Relaxed crystal structures

PtCu (P-6m2), relaxed in r2SCAN:
{"group": "P-6m2", "cell": {"a": 2.71, "c": 4.295}, "sites": [["Cu", "1a", 0, 0, 0], ["Pt", "1d", "1/3", "2/3", 0.5]]}

PtCu (P-6m2), relaxed in PBEsol:
{"group": "P-6m2", "cell": {"a": 2.69, "c": 4.289}, "sites": [["Cu", "1a", 0, 0, 0], ["Pt", "1d", "1/3", "2/3", 0.5]]}

PtCu (Fd-3m), relaxed in r2SCAN:
{"group": "Fd-3m", "origin": 2, "cell": {"a": 7.592}, "sites": [["Pt", "16c", 0, 0, 0], ["Cu", "16d", 0.5, 0.5, 0.5]]}
